Relaxed surfaces of Tb3NbO7 (Cmcm)

Miller indices refer to the conventional cell with roughly a = 10.6 Å, b = 7.4 Å, c = 7.6 Å. A slab's termination, or an adsorbate's site, needn't be the most stable one. Unless it was free, the lattice is the bulk crystal's, which may come from another functional.

A (101) slab (8 Nb, 56 O and 24 Tb atoms), relaxed in r2SCAN with the first 34 atoms held:
88
Lattice="7.3055 0 0 0 12.9647 0 0 0 27.6003" pbc="T T F"
O 5.055 5.591 11.709
O 5.903 12.073 11.709
Tb 5.177 1.27 12.136
Tb 5.781 7.752 12.136
Tb 0 4.317 12.273
Nb 3.653 4.317 12.273
Nb 0 10.8 12.273
Tb 3.653 10.8 12.273
Tb 1.525 0.883 12.409
Tb 2.128 7.365 12.409
O 2.25 3.044 12.837
O 1.403 9.527 12.837
O 3.491 0.056 12.994
O 0.162 6.538 12.994
O 5.055 3.361 13.284
O 5.903 9.843 13.284
O 3.062 5.397 13.8
O 0.591 11.879 13.8
O 5.903 0.951 14.316
O 5.055 7.433 14.316
O 0.162 4.255 14.607
O 3.491 10.738 14.607
O 1.403 1.267 14.764
O 2.25 7.749 14.764
Tb 2.128 3.429 15.191
Tb 1.525 9.911 15.191
Tb 0 6.476 15.328
Nb 3.653 6.476 15.328
Nb 0 12.959 15.328
Tb 3.653 12.959 15.328
Tb 5.781 3.041 15.465
Tb 5.177 9.524 15.465
O 5.055 5.203 15.892
O 5.903 11.685 15.892
O 3.604 0.374 8.107
O 4.936 3.235 8.149
O 1.423 9.761 8.428
O 2.085 3.255 8.533
O 5.692 9.563 8.491
O 0.016 0.017 8.603
O 6.847 6.905 8.732
O 3.577 6.55 8.832
Nb 3.609 2.151 8.933
Nb 7.266 8.747 9.088
Tb 1.939 12.142 9.125
Tb 5.384 12.154 9.165
Tb 5.178 5.126 9.324
Tb 1.547 5.655 9.285
Tb 3.383 8.75 9.332
Tb 0.134 2.137 9.438
O 5.2 1.212 9.939
O 7.142 4.355 9.993
O 3.677 10.949 9.992
O 2.154 1.2 10.208
O 1.491 7.774 10.209
O 3.998 3.406 10.607
O 6.789 9.389 10.857
O 1.368 11.745 11.276
O 2.114 5.314 11.367
O 3.852 8.576 11.502
O 7.169 2.124 11.65
O 3.789 2.187 15.95
O 7.106 8.7 16.098
O 1.538 11.962 16.233
O 2.285 5.531 16.325
O 4.17 7.887 16.743
O 6.96 0.906 16.993
O 1.498 3.112 17.392
O 2.161 9.502 17.392
O 7.282 6.327 17.608
O 3.816 12.921 17.607
O 5.759 3.099 17.661
Tb 3.519 2.174 18.163
Tb 0.27 8.526 18.268
Tb 2.106 11.621 18.315
Tb 5.781 12.15 18.277
Tb 5.574 5.122 18.435
Tb 1.713 5.134 18.475
Nb 3.692 8.529 18.512
Nb 0.043 2.16 18.667
O 0.076 10.726 18.768
O 4.111 10.371 18.868
O 3.636 4.294 18.998
O 1.567 1.057 19.068
O 5.266 7.713 19.109
O 2.23 7.515 19.172
O 6.022 1.076 19.451
O 0.049 3.937 19.494

A (110) slab (4 Nb, 28 O and 12 Tb atoms), relaxed in r2SCAN with the first 19 atoms held:
44
Lattice="6.4319 0 0 0 7.4816 0 0 0 27.4062" pbc="T T F"
Tb 2.641 5.611 11.66
Nb 6.223 0 11.773
Nb 6.223 3.741 11.773
Tb 3.374 1.87 11.887
O 1.712 0.274 12.152
O 1.712 3.467 12.152
O 0.127 5.611 12.26
O 5.896 0.274 13.703
O 5.896 3.467 13.703
O 2.924 5.611 13.853
O 3.108 1.87 14.119
Tb 5.106 5.611 14.397
Tb 1.866 0 14.78
Tb 1.866 3.741 14.78
Tb 5.058 1.87 15.163
O 0.624 5.611 15.44
O 0.807 1.87 15.707
O 4.267 4.015 15.857
O 4.267 7.208 15.857
O 1.915 0.187 7.8
O 5.108 5.688 7.968
O 5.222 1.86 8.183
Tb 0.832 5.841 8.361
Tb 3.946 0.04 8.721
Tb 0.813 1.698 9.011
Tb 4.378 3.821 9.029
O 2.731 5.41 9.421
O 2.922 2.04 9.729
O 0.132 3.948 9.791
O 0.211 7.227 9.89
O 5.82 1.866 11.33
O 4.303 7.191 11.313
O 4.326 4.065 11.401
O 3.704 1.823 17.149
O 1.995 4.061 17.117
Tb 0.468 5.551 17.652
Nb 4.068 7.449 17.67
Tb 1.196 2.015 17.918
Nb 3.955 3.731 17.869
O 2.107 7.244 17.863
O 5.851 0.371 18.161
O 5.892 3.454 18.154
O 4.437 5.623 18.241
O 2.944 3.038 19.23

A (221) slab (8 Nb, 56 O and 24 Tb atoms), relaxed in r2SCAN with the first 33 atoms held:
88
Lattice="6.4319 0 0 2.2831 16.1262 0 0 0 26.4465" pbc="T T F"
O 1.747 5.356 11.227
Tb 4.924 11.07 11.321
O 6.586 12.65 11.67
O 6.55 1.082 11.831
O 2.41 10.846 11.878
O 2.907 2.718 12.04
Tb 4.149 4.7 12.124
Nb 2.074 12.763 12.124
O 5.391 6.682 12.209
O 1.747 8.318 12.418
O 8.171 14.68 12.37
O 3.995 12.876 12.578
Tb 5.657 14.456 12.927
O 6.55 4.044 13.021
Tb 0.909 6.293 13.177
O 4.303 0.503 13.269
O 5.207 10.252 13.356
Nb 6.223 0.108 13.519
Tb 4.149 8.171 13.519
O 3.09 6.09 13.682
O 3.995 15.838 13.769
Tb 7.389 10.049 13.861
O 1.747 12.298 14.017
Tb 2.641 1.886 14.111
O 4.303 3.466 14.46
O 6.55 8.024 14.62
O 6.559 1.662 14.668
O 2.907 9.66 14.829
Nb 6.223 3.579 14.914
Tb 4.149 11.642 14.914
O 5.391 13.624 14.999
O 5.888 5.496 15.16
O 8.179 15.26 15.208
O 3.533 2.823 7.134
O 6.736 2.951 7.34
O 7.439 12.707 7.837
Nb 1.946 2.469 7.981
O 5.573 8.872 7.976
Tb 5.019 4.091 8.318
Tb 3.129 12.556 8.349
Tb 6.65 10.648 8.392
O 4.216 14.46 8.448
O 6.639 5.655 8.681
O 3.795 5.978 9.047
O 2.372 10.398 9.126
O 2.152 3.861 9.207
O 5.093 11.904 9.26
Tb 6.243 14.014 9.253
O 1.923 1.315 9.463
Nb 1.919 5.883 9.453
O 7.503 15.903 9.472
O 1.52 7.703 9.643
Tb 5.494 7.706 9.65
Tb 3.148 15.475 10.113
O 5.185 3.349 10.34
O 2.474 13.26 10.271
O 6.584 9.755 10.524
Nb 2.116 9.299 10.687
Tb 4.224 1.072 10.925
O 3.982 8.876 10.937
O 5.243 15.34 10.992
Tb 0.932 3.049 11.122
O 1.724 3.672 15.325
Tb 3.373 5.323 15.764
O 4.279 7.517 15.925
O 6.524 11.174 15.968
Tb 7.348 13.407 15.984
O 3.088 1.038 16.05
Tb 4.262 15.164 16.239
Nb 6.197 7.001 16.423
O 1.678 6.741 16.451
Tb 2.701 8.751 16.746
O 3.159 13.042 16.715
O 5.996 3.066 16.89
Tb 5.074 0.587 17.123
O 4.297 10.375 17.101
O 6.273 14.789 17.319
Tb 1.995 2.288 17.433
O 0.805 0.399 17.627
O 6.506 8.59 17.632
O 3.023 4.298 17.726
O 5.498 5.881 17.741
Nb 6.297 10.456 17.694
O 1.756 10.581 18.168
Tb 3.489 11.867 18.408
Tb 4.84 3.834 18.538
O 3.949 1.867 18.579
O 5.58 11.503 19.051

A (332) slab (12 Nb, 84 O and 36 Tb atoms), relaxed in r2SCAN with the first 48 atoms held:
132
Lattice="6.4319 0 0 -1.8658 25.4637 0 0 0 25.9895" pbc="T T F"
O 5.391 5.715 11.105
O 2.41 9.891 11.233
O 0.154 11.707 11.223
Tb 3.24 18.316 11.349
O 1.747 7.319 11.492
O 2.437 24.922 11.482
O 0.119 3.005 11.623
Nb 2.074 11.769 11.687
Nb 4.357 24.501 11.687
O 4.03 20.534 11.751
O 2.402 16.22 11.882
O -0.154 24.081 11.892
Tb 0.909 5.222 12.025
O 1.739 13.648 12.142
O 3.995 11.832 12.151
O -1.242 17.823 12.269
Tb 2.641 0.74 12.47
O 3.09 4.966 12.504
Tb 4.149 7.052 12.57
O 5.207 9.138 12.637
Tb 0 19.784 12.57
Tb -0.775 13.364 12.671
O 1.242 21.744 12.872
O 0.127 0.456 12.999
O 4.303 2.272 12.99
Tb 0.957 8.882 13.116
O 0.154 15.487 13.249
O 4.03 23.348 13.259
O 2.402 19.034 13.39
Nb 6.223 2.335 13.454
O 1.747 11.099 13.517
Nb 2.074 15.067 13.454
O 0.119 6.785 13.649
O 3.995 14.646 13.659
Tb 3.192 21.252 13.791
O 1.712 2.397 13.917
O 5.888 4.213 13.908
O 2.907 8.389 14.036
Tb 4.924 16.769 14.237
Tb 4.149 10.349 14.337
O -1.058 20.995 14.271
Tb 0 23.081 14.337
Tb 3.374 3.93 14.437
O 1.058 25.168 14.403
O 5.391 12.31 14.638
O 2.41 16.485 14.766
O 0.154 18.301 14.757
Tb 3.24 24.911 14.883
O -0.58 18.388 7.331
O 1.457 3.921 7.525
O 2.63 18.674 7.661
Tb 3.404 11.819 8.011
O 2.014 0.777 8.126
O 4.106 5.61 8.088
Nb 4.267 18.05 8.172
O 4.264 13.791 8.258
O -1.181 21.97 8.337
Nb 2.319 5.227 8.398
O 2.642 9.685 8.539
Tb -0.708 24.271 8.5
O 1.338 6.864 8.601
O 5.204 11.292 8.796
Tb 0.812 19.632 8.814
O 1.217 23.937 9.108
O 5.131 2.496 9.232
Tb 3.959 0.592 9.291
Tb 0.907 2.309 9.306
Tb 5.504 6.859 9.275
Tb -0.225 13.298 9.309
O 1.034 15.126 9.398
O 2.549 20.975 9.447
O 4.156 16.701 9.499
O 4.681 19.248 9.548
Nb 1.999 8.502 9.823
O 2.317 12.449 9.767
O 0.128 8.832 9.891
Tb 3.116 14.73 9.945
Nb 4.423 21.245 9.864
O 0.07 0.086 9.986
O 2.127 4.442 10.063
O 3.95 7.974 10.235
O -0.053 21.017 10.532
O 3.945 23.01 10.49
O 2.779 1.847 10.596
O 1.088 18.403 10.566
Tb 4.878 10.136 10.686
Tb 1.547 22.65 10.833
O 5.202 14.431 10.852
Tb 4.266 3.576 10.991
Tb 0.123 16.391 11.002
O 4.274 6.037 14.978
O 1.727 13.896 14.996
O 5.889 1.571 15.234
O 1.667 5.166 15.348
Nb -0.303 5.67 15.28
O -0.021 9.818 15.289
Nb 1.989 18.368 15.302
O 2.055 22.896 15.448
Tb 0.921 11.954 15.623
O 3.973 18.399 15.621
O 1.701 20.19 15.986
O -1.224 24.228 16.036
Tb 2.091 0.92 16.147
Tb 4.354 13.737 16.114
Tb 2.676 7.151 16.213
O -1.084 15.83 16.19
O 3.178 11.587 16.298
O 3.187 2.897 16.424
Tb -0.785 19.782 16.408
O 4.265 8.829 16.456
O 0.142 7.078 16.589
O 5.912 4.32 16.66
Tb 1.09 15.226 16.705
O 3.978 21.362 16.731
O 4.096 0.265 16.824
Nb -0.187 8.94 16.942
O -0.074 13.33 17.032
O 1.774 17.517 17.014
Nb 2.083 21.889 17.018
Tb 5.199 2.117 17.193
Tb 1.643 4.129 17.402
O 1.677 9.097 17.403
O 3.054 14.873 17.546
Tb 3.961 17.031 17.495
O 0.228 21.755 17.532
O 0.867 1.927 17.769
Tb -1.535 23.016 17.763
O 2.706 5.873 17.884
Tb 3.466 10.235 17.864
O -1.21 18.585 18.089
O 5.6 9.949 18.363
O 2.785 22.916 18.387

A (210) slab (10 Nb, 70 O and 30 Tb atoms), relaxed in r2SCAN with the first 40 atoms held:
110
Lattice="7.4816 0 0 0 18.0441 0 0 0 26.0672" pbc="T T F"
O 4.015 15.718 11.105
O 7.208 15.718 11.105
O 5.611 8.841 11.237
O 4.015 11.256 11.173
O 7.208 11.256 11.173
Tb 5.611 3.435 11.593
O 5.611 5.673 11.807
O 5.611 1.249 11.927
Tb 1.87 11.968 11.947
O 1.87 5.411 11.997
Tb 5.611 12.735 11.977
O 1.87 0.986 12.117
Tb 1.87 3.224 12.331
O 1.87 15.862 12.687
O 0.274 8.985 12.819
O 3.467 8.985 12.819
O 0.274 13.447 12.751
O 3.467 13.447 12.751
Tb 0 6.362 13.034
Tb 3.741 6.362 13.034
Nb 0 15.384 13.034
Nb 3.741 15.384 13.034
O 4.015 3.739 13.248
O 7.208 3.739 13.248
O 4.015 17.321 13.316
O 7.208 17.321 13.316
O 5.611 14.905 13.38
Tb 5.611 9.499 13.736
O 5.611 11.737 13.95
Tb 5.611 0.755 14.12
O 5.611 7.313 14.07
O 1.87 11.475 14.14
Tb 1.87 18.032 14.09
O 1.87 7.051 14.26
Tb 1.87 9.289 14.474
O 1.87 3.883 14.83
O 0.274 1.467 14.895
O 3.467 1.467 14.895
O 0.274 15.049 14.962
O 3.467 15.049 14.962
O 3.801 2.129 7.455
O 7.422 2.129 7.455
Tb 5.611 1.044 7.784
O 1.87 11.65 7.76
O 1.87 7.384 7.942
Tb 1.87 9.457 8.133
O 0.079 14.61 8.479
O 3.662 14.61 8.479
O 1.87 3.992 8.57
Nb 0.072 3.35 8.868
Nb 3.669 3.35 8.868
Tb 0.145 12.439 8.932
Tb 3.596 12.439 8.932
O 3.942 9.743 8.955
O 7.281 9.743 8.955
O 4.185 5.13 9.076
O 7.038 5.13 9.076
O 5.611 2.762 9.217
Tb 5.611 15.322 9.375
O 5.611 17.707 9.41
Tb 1.87 6.15 9.593
Tb 1.87 15.349 9.579
O 5.611 13.102 9.758
Tb 5.611 6.682 9.923
O 1.87 17.517 9.89
O 1.87 13.123 10.109
O 0.334 2.655 10.584
O 3.407 2.655 10.584
O 0.21 7.375 10.617
O 3.531 7.375 10.617
O 1.87 9.812 10.564
Nb 3.767 9.34 10.812
Nb 7.456 9.34 10.812
Tb 0.039 0.078 11.067
Tb 3.701 0.078 11.067
Tb 3.78 12.646 15
Tb 7.442 12.646 15
Nb 0.026 3.384 15.255
Nb 3.715 3.384 15.255
O 5.611 2.911 15.504
O 3.95 5.348 15.45
O 7.272 5.348 15.45
O 4.075 10.068 15.483
O 7.148 10.068 15.483
O 5.611 17.645 15.958
Tb 1.87 6.041 16.144
O 5.611 13.251 16.177
O 1.87 17.666 16.309
Tb 5.611 6.573 16.474
Tb 5.611 15.419 16.488
O 1.87 13.06 16.657
Tb 1.87 15.446 16.692
O 1.87 9.962 16.85
O 0.444 7.593 16.991
O 3.297 7.593 16.991
Tb 3.886 0.284 17.135
Tb 7.337 0.284 17.135
O 0.201 2.98 17.112
O 3.54 2.98 17.112
Nb 3.813 9.373 17.2
Nb 7.41 9.373 17.2
O 5.611 8.731 17.497
O 3.82 16.157 17.589
O 7.403 16.157 17.589
Tb 5.611 3.267 17.935
O 5.611 5.339 18.125
O 5.611 1.074 18.307
Tb 1.87 11.68 18.283
O 0.06 10.594 18.612
O 3.681 10.594 18.612

A (331) slab (12 Nb, 84 O and 36 Tb atoms), relaxed in r2SCAN with the first 48 atoms held:
132
Lattice="6.4319 0 0 2.2831 23.2363 0 0 0 26.8398" pbc="T T F"
O 3.09 0.011 11.38
O 3.995 13.842 11.405
Tb 5.657 15.453 11.562
O 6.586 17.652 11.641
O 5.391 7.648 11.782
O 1.747 9.298 11.793
Tb 4.149 5.671 11.936
Nb 2.074 17.289 11.936
O 6.55 2.043 12.079
O 2.907 3.693 12.09
O 3.995 16.926 12.232
Tb 4.924 19.125 12.31
O 5.207 11.331 12.493
O 6.586 20.736 12.467
Tb 0.909 7.378 12.79
O 6.55 5.127 12.905
Tb 4.149 9.284 12.904
O 1.747 13.441 12.903
O 2.41 18.97 12.89
Nb 2.074 20.902 12.904
O 8.171 22.835 12.918
Tb 7.389 11.19 13.018
O 3.09 7.238 13.316
O 3.995 21.069 13.342
Tb 5.657 22.679 13.498
O 4.303 1.642 13.577
O 5.391 14.875 13.718
O 1.747 16.525 13.729
Nb 6.223 1.279 13.872
Tb 4.149 12.897 13.872
O 6.55 9.27 14.015
O 2.907 10.92 14.026
O 1.712 0.917 14.168
Tb 2.641 3.115 14.247
O 4.303 4.726 14.403
O 5.207 18.557 14.429
Tb 7.341 14.605 14.726
O 6.559 2.96 14.826
Nb 6.223 4.893 14.84
O 6.55 12.354 14.842
Tb 4.149 16.511 14.84
O 8.179 20.668 14.839
O 5.888 6.825 14.855
Tb 7.389 18.417 14.954
O 1.712 5.059 15.278
O 3.09 14.464 15.252
Tb 3.374 6.67 15.434
O 4.303 8.869 15.513
O 1.214 1.921 7.171
O 2.867 5.175 7.754
O 4.069 2.859 7.935
O 7.413 16.584 7.932
Tb 8.622 23.23 7.883
O 4.163 18.268 8.071
Nb 2.232 3.014 8.201
O 5.291 12.783 8.287
O 7.777 21.241 8.287
Tb 5.117 4.785 8.549
O 6.631 6.844 8.47
Tb 6.543 14.45 8.457
Tb 2.967 16.549 8.785
O 0.927 4.381 8.945
O 2.489 8.327 8.901
O 3.835 22.415 8.897
Nb 1.971 6.349 8.982
O 2.322 14.176 9.029
Tb 6.088 17.938 9.049
Tb 3.247 20.134 9.067
O 5.148 15.956 9.445
Tb 5.173 8.203 9.642
O 6.664 10.05 9.602
O 4.03 6.339 9.702
O 5.475 0.536 9.754
O 2.123 2.193 9.893
Nb 2.036 9.843 10.047
O 5.257 19.878 10.104
Tb 4.975 11.958 10.204
O 2.355 18.212 10.153
Tb 6.595 21.66 10.202
O 5.139 4.04 10.546
O 4.017 9.83 10.488
O 2.326 11.737 10.473
O 6.594 13.545 10.589
Tb 0.969 0.132 10.911
O 1.718 6.167 10.861
Nb 2.162 13.709 10.87
O 2.379 21.17 10.931
O 1.681 15.637 10.992
Tb 4.229 2.038 11.214
Tb 0.905 3.902 11.175
O 5.762 0.559 15.557
O 5.478 21.978 15.588
Nb 6.169 8.535 15.771
Tb 4.01 20.357 15.936
O 6.288 16.595 16.017
O 1.667 8.104 16.059
O 4.212 11.975 16.145
O 2.892 17.8 16.124
Tb 2.582 10.416 16.207
O 3.106 2.653 16.271
O 5.854 4.712 16.722
O 5.921 14.121 16.695
Tb 2.018 0.528 16.79
O 6.487 10.211 16.754
Nb 6.178 12.273 16.791
O 7.035 19.561 16.8
Tb 7.353 21.955 16.913
O 3.109 21.932 17.072
O 1.622 12.26 17.215
Tb 5.085 2.219 17.287
Tb 3.287 13.781 17.325
O 3.344 6.297 17.609
O 3.979 0.455 17.75
Tb 2.059 3.942 17.779
O 5.931 7.896 17.771
Nb 6.231 15.931 17.783
O 0.829 2.177 17.859
O 4.587 19.383 17.909
O 1.509 15.249 18.069
O 4.328 15.514 18.071
Tb 1.741 7.509 18.271
O 3.041 9.464 18.295
Tb 3.366 17.646 18.276
O 5.312 11.95 18.505
Tb 5.204 5.486 18.562
Tb 5.061 9.823 18.553
Nb 6.523 19.341 18.558
O 4.066 3.705 18.719
O 5.777 17.329 18.918
O 0.933 5.678 19.045
O 6.732 21.045 19.023
O 8.08 18.472 19.208
